Relaxed surfaces of Ag8O13Nb3Sr3Ti (P4/nmm)

Miller indices refer to the conventional cell with roughly a = 3.9 Å, c = 51.0 Å. A slab's termination, or an adsorbate's site, needn't be the most stable one. Unless it was free, the lattice is the bulk crystal's, which may come from another functional.

A (001) slab (32 Ag, 12 Nb, 52 O, 12 Sr and 4 Ti atoms), relaxed in r2SCAN+rVV10 with the first 92 atoms held:
112
Lattice="3.9414 0 0 0 7.8829 0 0 0 66.6674" pbc="T T F"
Sr 0.985 2.956 13.143
Sr 0.985 6.897 13.143
O 2.956 0.985 13.267
O 2.956 4.927 13.267
Ti 2.956 0.985 15.092
Ti 2.956 4.927 15.092
O 0.985 0.985 15.224
O 2.956 2.956 15.224
O 0.985 4.927 15.224
O 2.956 6.897 15.224
Sr 0.985 2.956 16.993
Sr 0.985 6.897 16.993
O 2.956 0.985 17.18
O 2.956 4.927 17.18
O 0.985 0.985 19.129
O 2.956 2.956 19.129
O 0.985 4.927 19.129
O 2.956 6.897 19.129
Nb 2.956 0.985 19.159
Nb 2.956 4.927 19.159
O 2.956 0.985 21.09
O 2.956 4.927 21.09
Sr 0.985 2.956 21.338
Sr 0.985 6.897 21.338
O 0.985 0.985 23.036
O 2.956 2.956 23.036
O 0.985 4.927 23.036
O 2.956 6.897 23.036
Nb 2.956 0.985 23.436
Nb 2.956 4.927 23.436
O 2.956 0.985 25.223
O 2.956 4.927 25.223
Ag 0.985 0.985 26.937
Ag 2.956 2.956 26.937
Ag 0.985 4.927 26.937
Ag 2.956 6.897 26.937
Ag 2.956 0.985 29.047
Ag 0.985 2.956 29.033
Ag 2.956 4.927 29.047
Ag 0.985 6.897 29.033
Ag 0.985 0.985 31.19
Ag 2.956 2.956 31.19
Ag 0.985 4.927 31.19
Ag 2.956 6.897 31.19
Ag 2.956 0.985 33.339
Ag 0.985 2.956 33.328
Ag 2.956 4.927 33.339
Ag 0.985 6.897 33.328
Ag 0.985 0.985 35.478
Ag 2.956 2.956 35.478
Ag 0.985 4.927 35.478
Ag 2.956 6.897 35.478
Ag 2.956 0.985 37.635
Ag 0.985 2.956 37.621
Ag 2.956 4.927 37.635
Ag 0.985 6.897 37.621
Ag 0.985 0.985 39.731
Ag 2.956 2.956 39.731
Ag 0.985 4.927 39.731
Ag 2.956 6.897 39.731
O 0.985 2.956 41.444
O 0.985 6.897 41.444
Nb 0.985 2.956 43.231
Nb 0.985 6.897 43.231
O 0.985 0.985 43.631
O 2.956 2.956 43.631
O 0.985 4.927 43.631
O 2.956 6.897 43.631
Sr 2.956 0.985 45.329
Sr 2.956 4.927 45.329
O 0.985 2.956 45.577
O 0.985 6.897 45.577
O 0.985 0.985 47.539
Nb 0.985 2.956 47.508
O 2.956 2.956 47.539
O 0.985 4.927 47.539
Nb 0.985 6.897 47.508
O 2.956 6.897 47.539
O 0.985 2.956 49.487
O 0.985 6.897 49.487
Sr 2.956 0.985 49.675
Sr 2.956 4.927 49.675
O 0.985 0.985 51.443
O 2.956 2.956 51.443
O 0.985 4.927 51.443
O 2.956 6.897 51.443
Ti 0.985 2.956 51.576
Ti 0.985 6.897 51.576
O 0.985 2.956 53.4
O 0.985 6.897 53.4
Sr 2.956 0.985 53.525
Sr 2.956 4.927 53.525
Ag 2.956 2.533 7.733
Ag 0.985 4.353 8.15
O 2.956 0.957 9.189
O 2.956 4.955 9.176
Nb 2.956 0.962 10.96
Nb 2.956 4.926 10.995
O 2.956 2.971 11.341
O 0.985 4.936 11.344
O 0.985 0.99 11.369
O 2.956 6.889 11.387
O 0.985 0.971 55.327
O 2.956 2.952 55.298
O 0.985 4.936 55.28
O 2.956 6.888 55.324
Nb 0.985 2.979 55.708
Nb 0.985 6.898 55.672
O 0.985 2.984 57.478
O 0.985 6.87 57.491
Ag 2.956 7.471 58.517
Ag 0.985 1.409 58.934

A (001) slab (16 Ag, 6 Nb, 26 O, 6 Sr and 2 Ti atoms), relaxed in r2SCAN+rVV10 with the first 46 atoms held:
56
Lattice="3.9414 0 0 0 3.9414 0 0 0 64.9543" pbc="T T F"
Nb 0.985 0.985 13.764
O 2.956 0.985 13.795
O 0.985 2.956 13.795
O 0.985 0.985 15.743
Sr 2.956 2.956 15.931
O 2.956 0.985 17.7
O 0.985 2.956 17.7
Ti 0.985 0.985 17.832
O 0.985 0.985 19.656
Sr 2.956 2.956 19.781
O 2.956 0.985 21.56
O 0.985 2.956 21.56
Nb 0.985 0.985 21.905
O 0.985 0.985 23.731
Ag 2.956 0.985 25.223
Ag 0.985 2.956 25.223
O 2.956 2.956 26.716
Nb 2.956 2.956 28.542
O 2.956 0.985 28.886
O 0.985 2.956 28.886
Sr 0.985 0.985 30.666
O 2.956 2.956 30.791
Ti 2.956 2.956 32.615
O 2.956 0.985 32.747
O 0.985 2.956 32.747
Sr 0.985 0.985 34.516
O 2.956 2.956 34.704
O 2.956 0.985 36.652
O 0.985 2.956 36.652
Nb 2.956 2.956 36.683
O 2.956 2.956 38.614
Sr 0.985 0.985 38.862
O 2.956 0.985 40.56
O 0.985 2.956 40.56
Nb 2.956 2.956 40.96
O 2.956 2.956 42.747
Ag 2.956 0.985 44.46
Ag 0.985 2.956 44.46
Ag 0.985 0.985 46.556
Ag 2.956 2.956 46.57
Ag 2.956 0.985 48.713
Ag 0.985 2.956 48.713
Ag 0.985 0.985 50.852
Ag 2.956 2.956 50.863
Ag 2.956 0.985 53.001
Ag 0.985 2.956 53.001
O 0.985 0.985 7.531
Nb 0.985 0.985 9.22
O 2.956 0.985 9.775
O 0.985 2.956 9.775
Sr 2.956 2.956 11.413
O 0.985 0.985 11.881
Ag 0.985 0.985 55.141
Ag 2.956 2.956 55.144
Ag 2.956 0.985 57.254
Ag 0.985 2.956 57.254
